Relaxed structures: Ga3Zr on amorphous HfSiO4

The learned potential PET-MAD made the oxide and the electrode by melting and quenching. DFT then relaxed the atoms toward forces of 0.1 eV/Å.

A periodic stack of oxide and electrode (Ga45Hf19O76Si19Zr15), relaxed in r2SCAN:
174
Lattice="10.5 0 0 0 10.5 0 0 0 27.1044" pbc="T T T"
O 10.182 3.707 0.028
Hf 3.553 8.393 0.048
O 6.415 2.692 0.413
O 1.902 9.45 0.407
Si 10.213 2.163 0.512
O 7.093 7.903 0.533
Hf 9.058 8.937 0.478
O 9.624 7.184 1.015
O 4.971 9.624 1.056
O 3.246 4.39 1.403
O 5.771 5.386 1.368
O 3.702 7.06 1.455
O 7.346 10.186 1.489
Hf 5.956 1.304 1.607
Si 6.332 8.899 1.568
O 3.081 1.391 1.869
O 8.579 4.99 1.925
Si 4.192 5.604 1.87
O 9.973 9.907 1.881
Hf 1.425 0.169 2.015
O 10.305 1.969 2.093
Si 9.531 6.246 2.326
Hf 6.984 4.045 2.521
O 7.564 1.994 2.724
O 5.22 2.73 2.858
Hf 3.29 3.01 2.876
O 0.468 5.903 2.953
O 6.324 8.209 3.01
O 2.376 9.255 2.992
Hf 9.076 0.771 3.544
O 4.11 5.403 3.508
O 8.79 7.154 3.489
O 0.648 0.588 4.007
Si 7.611 8.124 4.054
O 6.761 4.945 4.191
O 8.181 9.606 4.189
O 2.547 2.311 4.567
Si 2.399 8.824 4.55
O 3.627 7.759 4.782
Hf 0.534 6.17 4.932
Si 3.742 6.154 4.941
O 9.568 4.709 4.96
O 1.025 8.091 5.003
Si 1.743 1.042 5.172
O 8.879 1.46 5.369
O 2.329 5.505 5.365
O 7.022 7.372 5.354
O 2.662 10.207 5.396
Si 6.557 5.817 5.546
O 4.979 5.795 5.927
O 0.997 1.443 6.531
Si 9.07 4.819 6.48
O 7.485 5.163 6.696
O 9.995 6.154 6.88
Hf 9.659 1.611 7.114
O 9.439 3.537 7.353
Ga 10.192 6.777 8.65
Ga 8.031 9.907 8.752
Ga 0.043 9.733 8.955
Ga 3.879 4.852 9.365
Ga 2.067 0.446 9.507
Ga 5.006 6.982 9.6
Ga 4.052 9.221 9.58
Ga 8.375 1.983 9.713
Ga 6.044 0.728 9.881
Ga 1.424 5.455 9.922
Ga 7.718 6.474 10.05
Ga 10.265 3.556 10.245
Ga 4.878 3.095 10.782
Ga 7.546 4.033 10.77
Zr 9.799 7.991 10.94
Ga 2.156 2.662 11.097
Zr 6.507 8.801 11.208
Ga 8.755 0.022 11.285
Zr 3.886 0.467 11.642
Ga 1.1 9.951 11.781
Ga 1.764 7.315 11.864
Ga 3.135 5.216 12.001
Zr 5.821 5.685 12.076
Ga 9.47 2.266 12.42
Ga 4.074 8.022 12.448
Zr 6.768 1.714 12.569
Zr 0.507 4.602 12.857
Ga 8.128 7.207 13.067
Ga 7.882 4.494 13.537
Ga 1.196 1.634 13.631
Zr 3.72 3.025 13.597
Zr 9.525 9.929 13.847
Ga 0.217 7.336 13.91
Ga 4.837 0.485 14.25
Zr 2.398 9.651 14.328
Zr 5.938 8.398 14.454
Zr 2.812 6.32 14.609
Ga 5.391 5.363 14.861
Ga 7.31 0.424 15.1
Zr 9.197 2.665 15.13
Ga 6.207 2.881 15.146
Ga 1.555 3.744 15.301
Ga 9.996 5.437 15.774
Ga 8.362 7.686 15.771
Ga 3.056 1.501 15.938
Ga 0.49 0.533 15.96
Ga 3.55 8.335 16.541
Zr 0.602 8.124 16.626
Ga 7.522 4.648 16.688
Zr 4.018 4.006 16.888
Ga 5.529 9.994 16.902
Ga 8.819 10.015 17.089
Zr 5.961 6.949 17.31
Ga 1.405 5.345 17.427
Ga 7.924 2.003 17.675
Ga 0.294 2.693 17.796
Ga 5.387 1.833 17.853
Ga 2.058 10.204 17.899
Ga 3.349 6.491 18.161
Ga 2.744 2.09 18.462
O 6.866 7.643 18.919
Si 6.678 8.084 20.434
O 6.742 9.701 20.623
O 4.505 1.245 20.922
O 5.284 7.525 21.025
O 5.381 4.389 21.127
O 2.103 5.864 21.188
Hf 4.162 5.936 21.183
O 10.181 8.982 21.208
O 7.934 7.425 21.3
O 2.012 0.47 21.75
O 7.103 2.23 21.745
Hf 6.091 0.489 21.891
Si 3.305 1.389 21.979
Si 9.288 7.897 21.966
O 9.687 1.366 22.079
Si 6.341 3.67 22.187
O 0.258 4.073 22.199
Si 0.958 5.54 22.225
O 2.835 2.851 22.493
O 10.297 6.701 22.496
Hf 0.334 10.338 22.482
O 7.713 4.475 22.561
Hf 9.057 3.039 22.809
O 4.193 6.089 23.138
O 4.248 0.633 23.217
O 9.013 8.636 23.444
O 6.591 9.726 23.428
O 5.587 3.236 23.551
O 1.588 5.585 23.767
O 1.235 9.116 23.905
Hf 1.707 3.316 24.06
Si 7.606 8.88 24.311
O 7.901 1.994 24.508
O 10.2 0.635 24.589
O 10.096 3.513 24.607
O 2.337 1.412 24.72
Hf 0.591 7.336 24.748
Si 3.871 0.752 24.808
Hf 3.66 5.84 24.954
O 7.31 7.451 24.969
Si 8.779 0.895 25.324
O 2.867 4.049 25.334
Hf 6.233 3.076 25.434
O 3.452 9.859 25.52
O 9.975 5.958 25.617
O 8.026 9.931 25.559
O 4.987 1.501 25.653
O 5.363 4.859 25.678
Hf 1.339 10.264 25.712
O 2.295 7.231 25.768
O 7.871 4.511 25.926
Si 9.51 4.457 25.858
O 4.854 7.228 26.067
O 10.366 8.787 26.063
Hf 6.598 6.274 26.421
O 8.954 1.379 26.865
O 0.963 1.269 27.081

A periodic stack of oxide and electrode (Ga45Hf19O76Si19Zr15), relaxed in r2SCAN:
174
Lattice="10.5 0 0 0 10.5 0 0 0 26.9429" pbc="T T T"
O 9.716 6.248 0.011
Hf 10.153 4.163 0.226
O 2.756 9.864 0.379
O 1.598 3.779 0.538
O 5.402 0.255 0.563
O 9.051 0.414 0.581
O 1.988 6.989 0.615
O 4.044 4.694 0.667
O 3.658 2.055 1.115
O 7.774 8.23 1.066
Hf 5.972 8.854 1.108
Si 3.018 3.6 1.242
Hf 1.423 8.808 1.37
Hf 8.845 6.748 1.722
O 9.996 2.538 1.807
Si 9.817 0.945 1.894
O 6.203 3.234 2.052
O 0.7 0.152 2.191
O 9.833 4.934 2.178
Hf 5.354 1.544 2.309
O 7.208 5.746 2.303
O 4.868 8.096 2.57
O 10.328 7.879 2.723
O 6.611 10.405 2.699
O 2.961 3.757 2.843
Si 6.691 4.431 3.078
O 2.622 9.301 3.233
O 8.99 0.763 3.279
Hf 9.84 3.586 3.676
Si 3.924 8.416 3.799
Si 7.768 10.303 3.839
O 7.914 3.716 3.86
O 8.251 8.755 3.983
O 5.495 4.785 4.128
O 4.948 1.6 4.211
O 1.278 2.233 4.215
Si 2.212 3.622 4.248
Hf 1.469 0.165 4.276
Si 9.778 8.224 4.26
O 1.025 4.727 4.37
O 3.287 7.156 4.588
O 4.693 9.317 4.904
O 0.098 9.456 4.883
O 9.759 6.875 5.113
O 7.391 0.463 5.23
O 3.326 3.753 5.387
Si 4.824 4.437 5.569
O 9.685 3.788 5.79
O 2.529 10.412 5.857
Hf 5.894 1.477 5.982
Si 3.344 6.839 6.209
Hf 0.149 5.522 6.265
Si 3.899 9.675 6.308
O 5.733 3.398 6.383
O 4.572 5.801 6.414
O 1.932 6.232 6.629
O 3.641 8.235 7.008
O 4.796 0.261 7.059
Ga 8.915 3.03 7.468
Ga 7.939 0.827 8.438
Ga 9.346 6.492 8.617
Ga 0.553 3.969 8.82
Ga 9.173 9.11 9.12
Ga 6.998 6.309 9.742
Ga 1.353 9.57 9.729
Ga 9.879 1.297 9.949
Ga 3.657 0.03 9.97
Ga 5.953 1.002 10.038
Ga 1.853 1.844 10.05
Ga 8.822 4.138 10.093
Ga 0.993 7.087 10.211
Ga 6.257 3.827 10.443
Ga 5.195 8.175 10.36
Ga 1.977 4.779 10.725
Ga 4.45 5.578 10.8
Ga 7.461 9.363 11.345
Ga 9.133 7.138 11.38
Zr 4.093 2.521 11.638
Zr 7.835 1.891 11.894
Ga 2.352 8.405 12.055
Zr 10.151 9.846 12.11
Zr 0.327 2.873 12.313
Ga 8.413 4.819 12.553
Ga 2.245 0.594 12.706
Zr 5.011 10.01 12.705
Ga 5.101 7.318 12.93
Ga 2.581 4.254 13.188
Zr 5.491 4.63 13.543
Zr 0.355 6.257 13.492
Ga 5.913 1.888 13.926
Ga 7.856 10.384 13.881
Zr 7.721 7.23 14.017
Ga 3.073 6.425 14.131
Ga 9.937 8.71 14.533
Zr 8.473 3.199 14.747
Zr 2.18 8.945 14.706
Zr 0.069 0.89 14.794
Zr 3.294 2.098 14.94
Ga 0.74 3.662 15
Ga 4.543 10.12 15.503
Ga 6.907 5.214 15.836
Zr 5.012 7.376 15.887
Ga 9.477 5.658 16.027
Ga 4.17 4.619 16.095
Ga 1.52 6.355 16.272
Ga 6.984 9.35 16.294
Ga 8.142 1.026 16.456
Ga 6.224 2.817 16.577
Ga 2.419 0.485 17.152
Ga 0.295 2.176 17.226
Zr 10.141 8.267 17.153
Ga 7.611 7.071 17.424
Ga 1.932 3.979 17.46
Ga 2.67 8.422 17.46
Ga 5.303 0.616 17.716
Ga 5.87 5.23 18.315
Ga 3.376 6.051 18.288
Zr 4.245 2.987 18.57
O 9.728 9.297 18.809
O 0.299 0.752 20.138
Si 0.042 9.653 20.112
O 1.319 8.694 20.371
O 4.856 2.749 20.759
O 8.054 4.611 20.9
O 10.341 6.025 20.887
O 10.36 3.25 20.973
O 2.296 2.247 21.114
Si 0.695 1.887 21.224
Hf 6.186 4.245 21.447
Si 9.591 4.656 21.358
O 9.711 9.09 21.489
Si 3.766 2.043 21.762
Hf 0.804 7.468 21.845
O 3.994 0.464 22.038
O 4.962 5.615 22.095
O 2.775 8.06 22.469
O 0.386 1.072 22.618
O 1.685 5.704 22.859
O 9.722 4.731 23.013
O 3.982 2.868 23.149
O 6.855 3.724 23.22
Hf 3.608 6.376 23.287
Hf 8.976 9.245 23.304
O 7.309 10.394 23.326
Hf 3.734 9.598 23.386
O 7.769 7.691 23.505
O 1.303 3.219 23.662
Si 0.683 4.678 23.712
O 0.046 7.903 23.787
O 5.046 7.957 23.819
Hf 1.018 1.432 24.452
Si 6.519 7.635 24.529
O 2.417 10.421 24.579
Si 3.897 3.289 24.714
O 9.748 -0.001 24.82
O 5.028 0.183 24.762
O 3.68 4.913 24.797
Si 6.65 10.497 24.783
O 2.6 7.209 25.035
Hf 6.859 4.182 25.111
O 6.423 6.143 25.154
O 0.546 5.141 25.257
O 2.824 2.29 25.447
O 5.282 3.014 25.51
O 6.834 8.993 25.488
O 7.506 1.125 25.607
Hf 0.637 7.232 25.691
O 10.219 2.132 25.919
Si 9.085 0.937 25.997
O 8.348 3.881 26.29
Hf 3.764 0.693 26.425
Hf 3.61 6.343 26.614
O 4.923 7.702 26.834
O 0.22 8.791 26.794

A periodic stack of oxide and electrode (Ga45Hf19O76Si19Zr15), relaxed in r2SCAN:
174
Lattice="10.5 0 0 0 10.5 0 0 0 26.6092" pbc="T T T"
Hf 1.084 2.17 0.324
O 9.663 1.959 0.429
O 3.104 5.482 0.469
Si 1.754 8.981 0.66
Hf 9.931 6.349 0.864
O 7.857 9.803 0.979
O 0.91 7.709 1.118
O 5.129 7.239 1.273
Si 4.85 8.834 1.284
O 3.254 9.085 1.284
O 0.996 10.359 1.299
O 8.427 7.162 1.637
O 1.996 2.603 2.007
O 7.46 2.944 1.979
O 4.557 3.595 2.136
O 10.446 4.902 2.132
Hf 4.134 5.795 2.061
O 5.708 9.372 2.537
Si 6.127 3.538 2.695
Hf 7.873 8.743 2.726
Si 3.334 2.588 2.846
O 4.081 1.192 2.946
O 6.222 5.163 2.932
Si 0.365 10.312 2.911
O 9.756 9.176 3.09
O 10.144 1.223 3.256
O 2.962 6.447 3.445
Si 10.234 5.026 3.722
O 1.651 10.027 3.842
O 7.421 0.136 3.903
Hf 8.361 1.844 3.852
O 6.178 2.62 4.012
O 8.63 4.938 4.021
Hf 5.327 0.247 4.139
O 7.266 7.318 4.132
Si 7.207 5.742 4.247
O 0.389 6.421 4.221
O 3.084 3.336 4.256
O 0.454 3.813 4.544
Si 1.934 6.595 4.718
O 4.105 9.342 4.655
Si 2.556 9.487 5.09
Si 1.902 3.791 5.324
O 6.496 4.976 5.476
O 2.051 7.991 5.486
O 8.129 2.3 5.69
O 2.241 5.339 5.708
O 5.108 1.252 5.915
Hf 6.311 3.094 6.135
O 2.507 0.019 6.308
O 1.964 2.803 6.563
Hf 3.427 1.567 7.158
O 4.639 3.324 7.261
Ga 8.045 7.616 8.083
Ga 7.802 3.809 8.583
Ga 0.384 7.903 9.02
Ga 9.626 5.471 9.078
Ga 7.434 9.957 9.112
Zr 5.139 3.533 9.21
Ga 9.908 0.01 9.278
Ga 1.977 0.079 9.402
Ga 4.863 0.519 9.459
Ga 1.712 5.041 9.456
Ga 4.035 6.19 9.479
Ga 10.362 2.824 9.582
Ga 6.768 5.901 9.786
Ga 2.73 2.575 10.046
Ga 2.837 8.273 10.211
Ga 7.072 1.839 10.302
Zr 5.658 8.334 10.586
Zr 8.786 7.26 11.403
Ga 10.333 4.882 11.548
Ga 8.25 9.898 11.638
Ga 9.648 1.478 11.822
Ga 4.949 4.956 11.8
Ga 1.363 6.769 11.754
Zr 7.788 4.077 11.946
Zr 0.661 9.44 11.89
Ga 3.857 9.89 12.009
Ga 1.978 1.318 12.141
Zr 4.727 2.101 12.313
Zr 2.429 4.182 12.531
Ga 6.412 6.685 12.755
Ga 7.301 1.565 13.025
Zr 3.67 7.308 13.192
Ga 10.414 3.216 13.456
Zr 6.217 9.46 13.495
Ga 9.126 8.565 13.819
Ga 0.195 0.581 14.16
Zr 0.06 6.016 14.214
Zr 5.718 4.238 14.379
Ga 1.27 8.52 14.4
Zr 3.041 0.044 14.578
Ga 3.415 2.749 14.827
Ga 8.426 3.962 14.828
Ga 5.632 1.311 14.968
Ga 2.752 5.262 15.118
Zr 7.394 6.95 15.307
Ga 4.808 8.544 15.785
Ga 7.807 9.646 15.905
Zr 0.878 2.646 15.97
Ga 9.068 1.207 16.481
Ga 9.832 8.054 16.484
Ga 4.838 6.142 16.639
Ga 9.38 5.338 16.808
Zr 2.138 7.654 16.802
Ga 0.943 10.345 16.789
Ga 6.745 2.293 17.07
Ga 6.961 4.738 17.095
Ga 4.167 1.548 17.249
Ga 3.815 3.979 17.377
Ga 1.316 4.869 17.425
Ga 3.345 9.854 17.687
O 1.565 6.459 18.54
Si 0.948 6.634 20.026
O 0.268 8.07 20.145
O 10.427 5.393 20.434
O 3.545 0.265 20.546
O 6.234 9.725 20.475
O 8.899 9.7 20.747
O 0.923 10.471 20.936
O 1.844 2.483 20.993
O 4.293 8.139 21.035
Si 4.682 9.691 21.069
Si 2.204 0.914 21.236
O 2.067 6.375 21.173
O 7.7 7.363 21.24
Si 7.526 8.994 21.183
Si 10.401 9.25 21.203
O 7.042 4.474 21.338
Hf 8.585 5.525 21.587
Hf 1.495 4.339 21.814
O 3.55 4.683 21.886
O 9.675 3.75 22.397
Hf 5.35 4.114 22.444
O 8.05 1.424 22.458
Hf 3.71 6.897 22.476
O 5.59 2.24 22.578
O 4.819 10.171 22.627
O 10.374 8.622 22.705
O 7.238 9.252 22.799
O 2.452 0.801 22.899
O 5.515 6.088 23.01
Si 9.151 2.345 23.087
O 0.394 5.765 23.114
O 2.536 8.558 23.07
O 10.467 1.454 23.328
Hf 6.446 0.69 23.396
O 1.825 3.319 23.608
O 8.205 5.923 23.569
Si 1.469 1.728 23.826
Hf 6.793 7.512 23.76
Hf 0.982 7.574 24.015
O 2.637 6.23 24.175
O 4.868 8.18 24.163
Hf 3.611 9.701 24.328
O 8.651 3.015 24.522
O 4.554 3.853 24.455
Hf 9.71 4.897 24.575
O 4.645 1.032 24.773
O 7.302 0.406 25.216
O 1.628 1.127 25.295
Hf 2.737 4.6 25.381
O 10.319 6.681 25.443
O 7.415 8.236 25.445
Si 4.685 2.515 25.464
O 1.972 8.926 25.61
O 0.834 3.983 25.872
O 6.072 2.731 26.241
Si 7.073 9.641 26.219
O 3.313 2.794 26.287
O 8.716 4.799 26.411
Hf 8.056 2.913 26.545
O 5.419 9.543 26.529

A periodic stack of oxide and electrode (Ga45Hf19O76Si19Zr15), relaxed in r2SCAN:
174
Lattice="10.5 0 0 0 10.5 0 0 0 26.413" pbc="T T T"
O 5.747 6.029 -0.001
O 9.134 2.435 0.091
Si 0.179 2.111 0.34
O 3.916 3.866 0.25
O 0.408 0.487 0.466
O 1.656 5.163 0.544
O 9.85 7.055 0.484
O 3.582 0.055 0.561
O 6.576 3.046 0.646
Hf 4.878 2.016 0.717
Si 8.102 3.212 1.076
O 8.528 4.745 1.196
Hf 1.098 6.917 1.237
O 7.137 7.817 1.349
O 9.583 9.226 1.676
O 0.633 2.788 1.763
O 1.742 9.081 1.791
Hf 2.466 3.862 1.936
O 3.377 6.215 1.936
Si 0.382 10.115 1.869
Si 3.316 9.743 1.966
O 5.952 0.974 2.121
O 3.419 2.219 2.082
O 4.52 8.706 2.099
Hf 8.651 6.443 2.177
O 8.344 2.332 2.523
O 0.076 6.353 2.95
O 0.367 0.51 3.156
Si 7.001 1.564 3.189
Hf 6.072 8.49 3.333
O 3.157 10.498 3.379
Si 3.832 6.072 3.542
O 3.868 4.427 3.604
O 7.806 5.362 3.647
O 8.122 7.933 3.74
O 1.406 3.996 3.757
O 7.558 0.203 3.935
Hf 10.481 2.365 3.879
O 5.23 6.804 3.856
O 6.506 2.624 4.27
O 2.525 6.566 4.361
O 5.226 9.599 4.699
Si 3.948 0.072 4.803
O 9.703 4.092 4.914
Hf 0.821 5.679 4.931
O 0.062 8.633 4.996
O 1.432 1.799 5.121
Hf 2.942 3.194 5.092
Si 8.352 5.014 5.096
Si 9.052 8.073 5.081
O 4.304 1.606 5.213
O 9.552 0.982 5.38
Si 8.099 0.246 5.499
O 9.228 6.463 5.589
O 8.202 9.172 5.958
O 2.894 10.105 5.954
Hf 0.836 10.327 5.958
Hf 6.036 2.883 6.189
O 7.316 4.43 6.16
O 1.803 4.537 6.244
O 7.087 1.06 6.445
O 4.303 3.906 6.392
Zr 3.475 0.017 8.116
Zr 2.838 4.055 8.104
Ga 1.595 8.126 8.059
Ga 6.426 0.433 8.367
Ga 10.281 9.921 8.466
Ga 5.27 8.355 8.575
Ga 1.164 1.671 8.691
Ga 9.242 2.941 8.803
Ga 5.012 2.44 9.001
Ga 7.805 8.944 9.123
Ga 5.287 5.085 9.183
Ga 0.909 5.979 9.218
Ga 8.963 5.584 9.353
Ga 1.96 9.5 10.199
Zr 3.377 6.821 10.315
Zr 8.59 0.846 10.55
Zr 7.336 3.732 10.658
Zr 6.761 6.95 10.666
Zr 10.029 8.18 10.748
Zr 3.108 1.449 10.927
Zr 0.556 3.557 10.873
Ga 3.285 4.135 10.851
Ga 4.44 9.279 11.012
Ga 5.931 1.229 11.081
Ga 0.545 0.679 11.597
Ga 7.022 9.459 11.862
Ga 9.03 5.755 11.954
Ga 1.233 6.385 12.037
Ga 5.161 5.361 12.18
Ga 9.028 2.553 12.656
Ga 5.007 2.902 12.883
Zr 2.064 9.145 13.024
Ga 9.398 9.817 13.191
Ga 4.395 0.113 13.273
Ga 7.808 7.548 13.444
Ga 2.156 1.683 13.49
Zr 2.725 4.44 13.516
Zr 5.068 7.857 13.467
Ga 10.478 4.308 13.64
Zr 7.038 1.194 13.887
Zr 7.353 4.679 13.956
Zr 10.368 7.049 14.288
Ga 2.745 6.953 14.716
Ga 5.43 3.178 15.516
Ga 8.744 2.656 15.571
Ga 6.769 9.097 15.622
Ga 0.877 2.557 15.716
Ga 5.173 5.804 15.726
Ga 8.895 0.06 15.766
Ga 0.528 9.388 15.805
Ga 2.433 0.412 15.947
Ga 4.96 0.595 15.864
Ga 9.507 4.972 16.138
Ga 7.707 6.858 16.102
Ga 1.605 5.171 16.207
Ga 4.239 8.469 16.276
Ga 3.221 3.022 16.713
Ga 1.582 7.608 17.157
Ga 3.705 6.369 17.884
Ga 3.353 4.132 19.027
O 0.16 8.359 19.419
O 8.418 9.846 19.915
O 6.852 1.453 20.001
O 4.91 3.283 20.165
Si 9.875 9.435 20.381
O 2.28 3.558 20.697
Si 0.787 7.543 20.717
Si 7.256 0.093 20.777
Si 6.32 2.766 20.78
O 0.717 5.965 20.757
O 0.322 0.094 20.93
O 5.981 9.578 20.881
O 7.474 3.847 21.069
O 2.036 8.321 21.326
O 9.943 8.23 21.648
O 3.259 0.794 21.677
Hf 3.722 2.684 21.819
O 3.595 5.123 22.148
Hf 1.508 4.811 22.162
O 4.826 7.513 22.175
Hf 1.807 10.169 22.191
O 7.777 0.414 22.275
O 5.741 2.342 22.311
Si 5.881 8.739 22.264
O 7.313 8.098 22.588
Si 4.621 6.083 22.898
Hf 7.62 4.312 22.984
O 0.272 3.487 23.059
O 9.008 5.65 23.242
O 5.964 5.34 23.332
Hf 8.98 7.559 23.394
O 5.447 9.81 23.441
O 2.671 3.117 23.499
O 1.342 6.517 23.485
O 1.136 0.912 23.615
Si 1.208 2.483 23.934
O 2.688 8.986 23.937
Hf 6.919 1.033 23.984
O 7.73 2.788 24.153
O 3.795 6.504 24.315
Si 2.339 7.42 24.334
O 10.105 8.693 24.607
Hf 4.224 9.874 25.094
O 5.124 1.177 25.207
O 7.724 7.613 25.274
O 7.851 10.461 25.362
O 1.085 2.661 25.55
O 5.287 8.499 25.881
O 2.323 7.446 25.971
Hf 8.984 9.05 26.133
Si 6.457 7.456 26.294
Hf 3.807 5.773 26.358

A periodic stack of oxide and electrode (Ga45Hf19O76Si19Zr15), relaxed in r2SCAN:
174
Lattice="10.5 0 0 0 10.5 0 0 0 27.6328" pbc="T T T"
O 3.577 0.351 0.013
O 9.844 7.376 0.057
Hf 8.092 5.694 0.25
O 1.084 9.665 0.316
O 9.767 2.58 0.389
O 6.673 4.39 0.647
O 4.002 8.151 0.57
Si 5.352 3.526 0.944
O 3.952 4.456 1.116
O 8.96 10.296 1.336
Hf 0.594 6.44 1.611
O 7.189 6.984 1.697
Hf 7.43 8.967 1.813
O 2.701 6.393 1.863
Si 1.342 9.693 1.917
Hf 9.505 1.651 2.04
O 5.631 9.634 2.02
O 9.4 5.448 2.06
Si 4.229 8.782 2.098
O 5.406 2.775 2.358
O 1.381 4.348 2.377
Si 2.93 4.864 2.397
O 0.439 8.412 2.395
O 2.873 9.625 2.384
O 0.727 0.574 2.573
O 7.738 1.796 2.807
O 4.47 7.728 3.284
Si 6.603 2.742 3.47
O 8.4 8.332 3.534
O 7.158 4.258 3.67
Hf 7.52 6.205 3.701
O 0.878 6.456 3.734
O 10.199 2.588 3.794
O 3.621 4.61 3.809
Hf 0.041 4.632 4.046
Hf 10.187 7.926 4.431
Hf 1.012 1.206 4.585
O 2.84 1.689 4.611
O 1.051 9.593 4.715
O 6.041 2.072 4.818
O 9.185 6.01 4.79
O 6.357 6.84 5.085
O 1.46 4.281 5.343
Hf 4.598 7.641 5.278
Si 3.04 4.727 5.377
O 4.075 9.643 5.358
Hf 4.362 1.854 5.801
O 3.279 6.267 5.768
O 3.896 3.689 6.265
O 0.411 0.717 6.427
O 10.224 8.434 6.393
Si 0.801 9.634 6.402
Si 3.751 9.704 6.968
O 2.164 9.377 7.23
O 4.172 0.697 7.408
O 4.646 8.398 7.385
Ga 5.344 8.077 9.192
Ga 2.478 5.564 9.487
Ga 7.694 8.887 9.716
Ga 4.905 5.725 10.229
Ga 1.9 7.739 10.44
Ga 8.048 2.532 10.459
Ga 7.663 6.44 10.537
Ga 9.422 4.718 10.556
Ga 9.882 8.082 10.674
Ga 3.64 9.563 10.721
Ga 1.302 4.008 10.933
Ga 5.525 3.308 10.988
Ga 9.169 0.091 11.063
Zr 6.355 0.354 11.097
Ga 1.438 1.548 11.07
Ga 3.846 1.489 11.481
Ga 5.477 8.074 11.834
Ga 3.2 5.328 12.278
Zr 1.018 9.649 12.337
Zr 9.912 2.539 12.694
Zr 0.564 6.344 12.84
Ga 8.5 5.414 12.944
Zr 7.944 8.382 12.925
Zr 5.808 5.618 12.962
Ga 7.217 3.149 13.07
Ga 3.025 7.782 13.133
Ga 7.396 0.677 13.739
Ga 2.169 1.232 13.729
Zr 4.659 9.999 13.674
Ga 1.822 3.895 13.806
Zr 4.494 3.019 14.04
Ga 9.932 0.499 14.561
Ga 10.072 8.522 14.564
Ga 10.058 4.418 14.71
Ga 5.948 7.533 14.979
Zr 3.364 5.893 15.229
Zr 2.118 9.091 15.539
Zr 8.447 6.466 15.592
Ga 5.948 1.327 15.842
Ga 5.947 4.916 15.794
Ga 0.752 6.433 15.764
Ga 3.476 1.063 15.894
Zr 8.341 2.623 15.874
Zr 7.707 9.543 16.099
Zr 1.235 2.596 16.245
Ga 4.782 9.265 16.367
Ga 3.876 3.506 17.039
Ga 9.973 0.598 17.253
Ga 10.208 8.496 17.322
Ga 9.983 4.521 17.436
Ga 1.97 4.969 17.828
Ga 7.501 5.047 17.881
Zr 4.934 6.826 18.001
Ga 2.051 0.745 18.081
Ga 1.976 7.397 18.052
Ga 7.699 7.638 18.139
Ga 7.351 1.045 18.234
Ga 6.029 3.116 18.288
Ga 6.013 9.5 18.649
Ga 3.465 9.318 18.696
O 8.436 7.56 20.144
O 4.893 6.125 20.213
O 10.034 9.743 20.543
Hf 6.889 6.248 20.587
O 7.544 4.519 21.184
Si 9.183 8.541 21.202
O 1.572 1.647 21.251
O 3.289 3.687 21.476
Hf 10.34 0.869 21.608
O 4.217 1.186 21.628
O 9.168 2.424 21.644
Hf 3.566 5.59 21.594
Si 2.964 2.159 21.845
O 1.789 6.309 21.832
O 10.03 4.915 21.974
Si 8.751 3.923 22.064
O 10.06 7.595 22.175
O 8.123 9.349 22.174
O 6.781 7.162 22.338
Si 0.33 6.218 22.506
Si 6.975 8.585 23.053
O 5.601 9.442 23.055
O 4.523 5.879 23.285
O 0.102 0.091 23.37
Hf 4.991 0.729 23.389
O 6.635 1.728 23.472
O 2.898 2.007 23.54
O 8.216 3.886 23.62
O 0.459 6.098 24.118
Si 7.032 3.03 24.344
O 5.624 3.823 24.535
O 2.929 4.382 24.499
Si 4.464 4.963 24.614
O 7.496 8.49 24.605
Si 2.261 2.939 24.753
O 0.664 2.989 24.797
Si 0.505 10.136 24.843
O 2.093 10.089 25.072
O 4.593 0.684 25.403
O 10.416 8.657 25.409
O 7.757 2.611 25.731
O 10.121 0.55 25.94
Hf 0.437 6.663 25.949
O 5.232 8.527 25.916
Si 6.792 8.175 26.035
Hf 9.645 2.973 26.106
O 4.536 5.601 26.087
O 2.79 2.438 26.196
O 2.365 7.553 26.17
Hf 3.472 9.338 26.358
O 9.486 4.969 26.495
O 7.147 6.667 26.483
Si 4.045 1.545 26.687
O 7.588 9.053 27.238
Hf 9.693 9.489 27.211
O 5.132 2.513 27.355
O 1.426 5.651 27.453
Hf 3.354 6.343 27.457
